Relaxed structures: TiRu2Si

The outermost plane of Si on both faces of a (110) film of TiRu2Si was replaced by Ge, Sn or Pb. The film has 28 atoms in its cell. They relaxed, at the in-plane lattice that an earlier step gave it.

A (110) film of TiRu2Si, about 15 Å thick, relaxed in PBEsol:
28
Lattice="4.1983 0 0 0 5.9372 0 0 0 25.595" pbc="T T F"
Ti 2.099 2.969 6.438
Si 2.099 0 6.514
Ru 0 1.421 6.599
Ru 0 4.516 6.599
Ti 0 0 8.602
Ru 2.099 1.508 8.595
Si 0 2.969 8.556
Ru 2.099 4.429 8.595
Si 2.099 0 10.7
Ru 0 1.487 10.705
Ti 2.099 2.969 10.69
Ru 0 4.451 10.705
Ti 0 0 12.798
Ru 2.099 1.484 12.798
Si 0 2.969 12.798
Ru 2.099 4.453 12.798
Si 2.099 0 14.895
Ru 0 1.487 14.89
Ti 2.099 2.969 14.905
Ru 0 4.451 14.89
Ti 0 0 16.993
Ru 2.099 1.508 17
Si 0 2.969 17.039
Ru 2.099 4.429 17
Ru 0 1.421 18.996
Ru 0 4.516 18.996
Si 2.099 0 19.082
Ti 2.099 2.969 19.157

A (110) film of TiRu2Si, about 15 Å thick, with Ge for the outermost Si, relaxed in PBEsol:
28
Lattice="4.1983 0 0 0 5.9372 0 0 0 25.7193" pbc="T T F"
Ge 2.099 0 6.423
Ti 2.099 2.969 6.518
Ru 0 1.446 6.661
Ru 0 4.491 6.661
Si 0 2.969 8.632
Ti 0 0 8.655
Ru 2.099 1.51 8.662
Ru 2.099 4.427 8.662
Ti 2.099 2.969 10.747
Si 2.099 0 10.762
Ru 0 1.485 10.767
Ru 0 4.452 10.767
Ti 0 0 12.86
Ru 2.099 1.483 12.86
Si 0 2.969 12.86
Ru 2.099 4.454 12.86
Si 2.099 0 14.958
Ru 0 1.485 14.952
Ti 2.099 2.969 14.972
Ru 0 4.452 14.952
Ti 0 0 17.064
Ru 2.099 1.51 17.057
Si 0 2.969 17.088
Ru 2.099 4.427 17.057
Ru 0 1.446 19.058
Ru 0 4.491 19.058
Ti 2.099 2.969 19.201
Ge 2.099 0 19.296

A (110) film of TiRu2Si, about 15 Å thick, with Sn for the outermost Si, relaxed in PBEsol:
28
Lattice="4.1983 0 0 0 5.9372 0 0 0 25.7193" pbc="T T F"
Sn 2.099 0 6.081
Ti 2.099 2.969 6.548
Ru 0 1.507 6.666
Ru 0 4.43 6.666
Ti 0 0 8.634
Ru 2.099 1.502 8.668
Si 0 2.969 8.669
Ru 2.099 4.435 8.668
Ti 2.099 2.969 10.74
Si 2.099 0 10.765
Ru 0 1.483 10.768
Ru 0 4.454 10.768
Ti 0 0 12.86
Ru 2.099 1.483 12.86
Si 0 2.969 12.86
Ru 2.099 4.454 12.86
Si 2.099 0 14.954
Ru 0 1.483 14.952
Ti 2.099 2.969 14.98
Ru 0 4.454 14.952
Ti 0 0 17.085
Ru 2.099 1.502 17.051
Si 0 2.969 17.051
Ru 2.099 4.435 17.051
Ru 0 1.507 19.054
Ru 0 4.43 19.054
Ti 2.099 2.969 19.172
Sn 2.099 0 19.638

A (110) film of TiRu2Si, about 15 Å thick, with Pb for the outermost Si, relaxed in PBEsol:
28
Lattice="4.1983 0 0 0 5.9372 0 0 0 25.7193" pbc="T T F"
Pb 2.099 0 5.838
Ti 2.099 2.969 6.569
Ru 0 1.519 6.677
Ru 0 4.418 6.677
Ti 0 0 8.631
Ru 2.099 1.498 8.668
Si 0 2.969 8.681
Ru 2.099 4.44 8.668
Ti 2.099 2.969 10.734
Si 2.099 0 10.769
Ru 0 1.484 10.77
Ru 0 4.453 10.77
Ti 0 0 12.86
Ru 2.099 1.484 12.86
Si 0 2.969 12.86
Ru 2.099 4.453 12.86
Ru 0 1.484 14.95
Ru 0 4.453 14.95
Si 2.099 0 14.95
Ti 2.099 2.969 14.985
Si 0 2.969 17.038
Ti 0 0 17.088
Ru 2.099 1.498 17.051
Ru 2.099 4.44 17.051
Ru 0 1.519 19.042
Ru 0 4.418 19.042
Ti 2.099 2.969 19.15
Pb 2.099 0 19.881
